Relaxed structures: P63/mmc Ti(0001) on R-3m PdCoO2(0001)

12 cells of Ti(0001) on 13 of PdCoO2(0001), with [01-10] along [52-70]; the film is strained by +0.1% and +0.1% in the plane and +0.0% along its normal. The learned potential PET-MAD placed the film on the substrate, for up to three pairs of terminations. DFT then relaxed up to 6 Å on each side of the interface, with the rest of the substrate held and the rest of the film rigid, and the same atoms of each slab alone.

The interface (Co26O52Pd26Ti60), relaxed in r2SCAN+rVV10:
164
Lattice="-2.817 9.7584 0 -7.0425 -7.3188 0 0 0 34.56" pbc="T T F"
Pd -7.033 -7.305 6.928
Pd -5.624 -4.865 6.928
Pd -7.033 -2.426 6.928
Pd -4.216 -2.426 6.928
Pd -8.441 0.014 6.928
Pd -5.624 0.014 6.928
Pd -2.807 0.014 6.928
Pd -7.033 2.454 6.928
Pd -4.216 2.454 6.928
Pd -1.399 2.454 6.928
Pd -5.624 4.893 6.928
Pd -2.807 4.893 6.928
Pd -4.216 7.333 6.928
O -5.636 -4.877 8.992
O -7.045 -2.437 8.992
O -4.228 -2.437 8.992
O -8.453 0.003 8.992
O -5.636 0.003 8.992
O -2.819 0.003 8.992
O -0.002 0.003 8.992
O -7.045 2.442 8.992
O -4.228 2.442 8.992
O -1.411 2.442 8.992
O -5.636 4.882 8.992
O -2.819 4.882 8.992
O -4.228 7.321 8.992
Co -7.046 -4.064 9.931
Co -4.229 -4.064 9.931
Co -8.454 -1.624 9.931
Co -5.637 -1.624 9.931
Co -2.82 -1.624 9.931
Co -7.046 0.815 9.931
Co -4.229 0.815 9.931
Co -1.411 0.815 9.931
Co -8.454 3.255 9.931
Co -5.637 3.255 9.931
Co -2.82 3.255 9.931
Co -4.229 5.695 9.931
Co -2.82 8.134 9.931
O -7.045 -5.69 10.886
O -5.636 -3.251 10.886
O -7.045 -0.811 10.886
O -4.228 -0.811 10.886
O -1.411 -0.811 10.886
O -8.454 1.629 10.886
O -5.636 1.629 10.886
O -2.82 1.629 10.886
O -7.045 4.068 10.886
O -4.228 4.068 10.886
O -1.411 4.068 10.886
O -5.636 6.508 10.886
O -2.82 6.508 10.886
Pd -7.048 -5.68 12.893
Pd -5.644 -3.273 12.879
Pd -7.029 -0.824 12.876
Pd -4.234 -0.808 12.868
Pd -1.421 -0.788 12.861
Pd -8.456 1.617 12.912
Pd -2.841 1.649 12.871
Pd -5.655 1.654 12.884
Pd -7.062 4.064 12.894
Pd -4.239 4.103 12.879
Pd -1.42 4.071 12.879
Pd -5.662 6.503 12.868
Pd -2.803 6.534 12.896
O -1.447 -0.756 14.845
O -7.046 -5.679 14.913
O -5.635 -3.289 14.886
O -7.001 -0.843 14.876
O -4.24 -0.809 14.879
O -2.879 1.649 14.87
O -5.672 1.663 14.893
O -7.072 4.075 14.923
O -4.249 4.141 14.884
O -1.43 4.067 14.882
O -5.68 6.52 14.854
O -2.773 6.584 14.934
O -8.471 1.59 14.976
Co -7.023 -2.492 15.809
Co -4.23 -2.427 15.797
Co -0.092 -0.082 15.83
Co -5.612 0 15.806
Co -2.867 0.03 15.786
Co -1.46 2.431 15.822
Co -4.278 2.494 15.803
Co -2.822 4.933 15.83
Co -5.651 4.954 15.83
Co -4.209 7.465 15.773
Co -5.66 -4.883 15.859
Co -8.353 -0.051 15.904
Co -7.056 2.452 15.879
O -2.907 3.266 16.841
O -4.228 -4.022 16.949
O -8.345 -1.744 16.892
O -1.48 0.816 16.934
O -4.209 5.886 16.882
O -7.111 -4.164 16.987
O -6.922 0.792 16.974
O -5.678 3.369 16.972
O -5.581 -1.754 17.116
O -2.783 -1.504 17.078
O -4.333 0.863 17.085
O -8.456 3.219 17.148
O -9.241 0.438 17.574
Ti -3.947 7.971 18.308
Ti -7.239 -5.997 18.439
Ti -6.612 -3.023 18.544
Ti -3.96 -2.49 18.485
Ti -5.812 -0.208 18.5
Ti -2.915 0.323 18.487
Ti -4.948 2.389 18.534
Ti -7.176 4.406 18.458
Ti -8.056 1.631 18.558
Ti -2.275 3.33 18.627
Ti -8.751 -1.12 18.693
Ti -4.44 5.248 18.651
Ti -6.055 -4.855 20.674
Ti -2.598 -1.253 20.744
Ti -9.73 2.062 20.687
Ti -6.757 2.862 20.719
Ti -5.414 -1.948 20.797
Ti -7.462 0.039 20.813
Ti -4.621 0.837 20.792
Ti -1.861 1.646 20.76
Ti -6.151 5.732 20.76
Ti -8.207 -2.835 20.87
Ti -3.987 3.69 20.86
Ti -3.293 6.592 20.867
Ti -7.269 -6.068 23.107
Ti -6.565 -3.221 23.107
Ti -3.748 -2.408 23.107
Ti -8.678 -1.188 23.107
Ti -5.861 -0.375 23.107
Ti -3.044 0.438 23.107
Ti -7.973 1.658 23.107
Ti -5.156 2.471 23.107
Ti -2.34 3.284 23.107
Ti -7.269 4.504 23.107
Ti -4.452 5.317 23.107
Ti -3.748 8.164 23.107
Ti -6.095 -4.851 25.464
Ti -8.208 -2.818 25.464
Ti -5.391 -2.005 25.464
Ti -2.574 -1.191 25.464
Ti -7.504 0.029 25.464
Ti -4.687 0.842 25.464
Ti -1.87 1.655 25.464
Ti -9.617 2.062 25.464
Ti -6.8 2.875 25.464
Ti -3.982 3.688 25.464
Ti -6.095 5.721 25.464
Ti -3.278 6.534 25.464
Ti -7.272 -6.072 27.635
Ti -6.568 -3.226 27.635
Ti -3.751 -2.412 27.635
Ti -8.681 -1.192 27.635
Ti -5.864 -0.379 27.635
Ti -3.047 0.434 27.635
Ti -7.977 1.654 27.635
Ti -5.16 2.467 27.635
Ti -2.343 3.28 27.635
Ti -7.272 4.5 27.635
Ti -4.455 5.313 27.635
Ti -3.751 8.159 27.635

The strained slab of P63/mmc Ti(0001) alone (Ti60), relaxed in r2SCAN+rVV10:
60
Lattice="-2.817 9.7584 0 -7.0425 -7.3188 0 0 0 22.4" pbc="T T F"
Ti -7.301 -5.995 6.694
Ti -6.594 -3.148 6.698
Ti -3.783 -2.337 6.693
Ti -8.711 -1.115 6.694
Ti -5.892 -0.303 6.698
Ti -3.076 0.51 6.697
Ti -8.007 1.731 6.696
Ti -5.188 2.544 6.696
Ti -2.373 3.355 6.696
Ti -7.303 4.575 6.694
Ti -4.483 5.39 6.699
Ti -3.779 8.236 6.697
Ti -6.127 -4.776 8.847
Ti -8.241 -2.741 8.844
Ti -5.422 -1.928 8.849
Ti -2.607 -1.118 8.845
Ti -7.536 0.104 8.846
Ti -4.718 0.919 8.847
Ti -1.899 1.73 8.847
Ti -9.649 2.139 8.846
Ti -6.831 2.951 8.846
Ti -4.014 3.763 8.847
Ti -6.129 5.797 8.845
Ti -3.309 6.611 8.848
Ti -7.298 -5.996 11.203
Ti -6.594 -3.149 11.203
Ti -3.777 -2.336 11.203
Ti -8.707 -1.116 11.203
Ti -5.889 -0.303 11.203
Ti -3.072 0.51 11.203
Ti -8.002 1.73 11.203
Ti -5.185 2.543 11.203
Ti -2.368 3.356 11.203
Ti -7.298 4.576 11.203
Ti -4.481 5.389 11.203
Ti -3.777 8.236 11.203
Ti -6.124 -4.779 13.559
Ti -8.237 -2.746 13.559
Ti -5.42 -1.933 13.559
Ti -2.603 -1.119 13.559
Ti -7.532 0.101 13.559
Ti -4.715 0.914 13.559
Ti -1.899 1.727 13.559
Ti -9.645 2.134 13.559
Ti -6.828 2.947 13.559
Ti -4.011 3.76 13.559
Ti -6.124 5.793 13.559
Ti -3.307 6.606 13.559
Ti -7.301 -6 15.731
Ti -6.597 -3.153 15.731
Ti -3.78 -2.34 15.731
Ti -8.71 -1.12 15.731
Ti -5.893 -0.307 15.731
Ti -3.076 0.506 15.731
Ti -8.005 1.726 15.731
Ti -5.189 2.539 15.731
Ti -2.372 3.352 15.731
Ti -7.301 4.572 15.731
Ti -4.484 5.385 15.731
Ti -3.78 8.231 15.731

The interface (Co26O52Pd26Ti60), relaxed in r2SCAN+rVV10:
164
Lattice="-2.817 9.7584 0 -7.0425 -7.3188 0 0 0 34.56" pbc="T T F"
O -7.042 -4.059 6.749
O -4.225 -4.059 6.749
O -8.45 -1.619 6.749
O -5.633 -1.619 6.749
O -2.816 -1.619 6.749
O -7.042 0.821 6.749
O -4.225 0.821 6.749
O -1.407 0.821 6.749
O -8.45 3.26 6.749
O -5.633 3.26 6.749
O -2.816 3.26 6.749
O -4.225 5.7 6.749
O -2.816 8.139 6.749
Co -7.043 -5.685 7.615
Co -5.634 -3.245 7.615
Co -7.043 -0.806 7.615
Co -4.226 -0.806 7.615
Co -1.409 -0.806 7.615
Co -8.451 1.634 7.615
Co -5.634 1.634 7.615
Co -2.817 1.634 7.615
Co -7.043 4.073 7.615
Co -4.226 4.073 7.615
Co -1.409 4.073 7.615
Co -5.634 6.513 7.615
Co -2.817 6.513 7.615
O -7.041 -7.312 8.602
O -5.633 -4.872 8.602
O -7.041 -2.432 8.602
O -4.224 -2.432 8.602
O -8.45 0.007 8.602
O -5.633 0.007 8.602
O -2.816 0.007 8.602
O -7.041 2.447 8.602
O -4.224 2.447 8.602
O -1.407 2.447 8.602
O -5.633 4.886 8.602
O -2.816 4.886 8.602
O -4.224 7.326 8.602
Pd -7.04 -7.316 10.565
Pd -5.631 -4.876 10.565
Pd -7.04 -2.437 10.565
Pd -4.223 -2.437 10.565
Pd -8.448 0.003 10.565
Pd -5.631 0.003 10.565
Pd -2.814 0.003 10.565
Pd -7.04 2.442 10.565
Pd -4.223 2.442 10.565
Pd -1.406 2.442 10.565
Pd -5.631 4.882 10.565
Pd -2.814 4.882 10.565
Pd -4.223 7.322 10.565
O -5.632 -4.883 12.559
O -7.036 -2.444 12.555
O -4.223 -2.441 12.556
O -8.445 0.001 12.555
O -5.635 -0.001 12.556
O -2.816 0.002 12.556
O -9.855 2.442 12.558
O -7.044 2.44 12.559
O -4.229 2.437 12.555
O -1.407 2.435 12.555
O -5.636 4.881 12.555
O -2.815 4.879 12.551
O -4.223 7.325 12.553
Co -7.041 -4.071 13.515
Co -4.226 -4.066 13.518
Co -8.445 -1.627 13.508
Co -5.632 -1.628 13.516
Co -2.814 -1.625 13.515
Co -7.04 0.815 13.519
Co -4.227 0.814 13.516
Co -1.406 0.811 13.518
Co -2.817 3.249 13.508
Co -8.45 3.252 13.524
Co -5.636 3.254 13.515
Co -4.226 5.696 13.507
Co -2.813 8.134 13.514
O -7.044 -5.699 14.486
O -5.638 -3.257 14.477
O -7.037 -0.811 14.475
O -4.225 -0.813 14.473
O -1.4 -0.817 14.475
O -8.443 1.626 14.486
O -5.633 1.634 14.478
O -2.815 1.621 14.474
O -7.045 4.07 14.485
O -4.225 4.07 14.458
O -1.409 4.062 14.46
O -5.636 6.509 14.473
O -2.813 6.505 14.458
Pd -5.828 -3.336 16.642
Pd -1.227 -0.961 16.64
Pd -6.839 -0.887 16.648
Pd -4.226 -0.805 16.62
Pd -2.958 1.469 16.649
Pd -5.59 1.841 16.647
Pd -1.662 3.745 16.574
Pd -4.385 4.448 16.573
Pd -2.421 6.436 16.572
Pd -5.694 6.721 16.644
Pd -7.13 -5.852 16.666
Pd -8.272 1.623 16.665
Pd -7.137 4.208 16.661
Ti -8.145 -2.695 18.642
Ti -3.91 3.533 18.648
Ti -6.042 -4.854 18.713
Ti -5.349 -2.011 18.698
Ti -2.61 -1.195 18.699
Ti -7.62 0.064 18.719
Ti -4.686 0.77 18.711
Ti -1.772 1.715 18.734
Ti -9.671 2.082 18.718
Ti -6.817 2.787 18.716
Ti -6.081 5.56 18.712
Ti -3.426 6.505 18.665
Ti -7.728 -4.415 20.942
Ti -9.189 0.401 20.945
Ti -5.589 4.038 20.939
Ti -2.809 4.874 20.899
Ti -4.901 -3.657 20.967
Ti -7.018 -1.605 20.973
Ti -4.218 -0.806 21.019
Ti -1.407 0.021 20.968
Ti -6.345 1.21 20.97
Ti -3.515 2.018 20.976
Ti -8.448 3.255 20.953
Ti -4.949 6.929 20.971
Ti -6.097 -4.873 23.289
Ti -8.209 -2.84 23.289
Ti -5.392 -2.026 23.289
Ti -2.575 -1.213 23.289
Ti -7.505 0.007 23.289
Ti -4.688 0.82 23.289
Ti -1.871 1.633 23.289
Ti -9.618 2.04 23.289
Ti -6.801 2.853 23.289
Ti -3.984 3.666 23.289
Ti -6.097 5.699 23.289
Ti -3.28 6.512 23.289
Ti -7.74 -4.469 25.646
Ti -4.922 -3.656 25.646
Ti -7.035 -1.623 25.646
Ti -4.218 -0.81 25.646
Ti -1.401 0.004 25.646
Ti -9.148 0.41 25.646
Ti -6.331 1.223 25.646
Ti -3.514 2.037 25.646
Ti -8.444 3.256 25.646
Ti -5.627 4.07 25.646
Ti -2.81 4.883 25.646
Ti -4.923 6.916 25.646
Ti -6.1 -4.877 27.818
Ti -8.213 -2.844 27.818
Ti -5.395 -2.031 27.818
Ti -2.579 -1.217 27.818
Ti -7.508 0.002 27.818
Ti -4.691 0.816 27.818
Ti -1.874 1.629 27.818
Ti -9.621 2.035 27.818
Ti -6.804 2.849 27.818
Ti -3.987 3.662 27.818
Ti -6.1 5.695 27.818
Ti -3.283 6.508 27.818
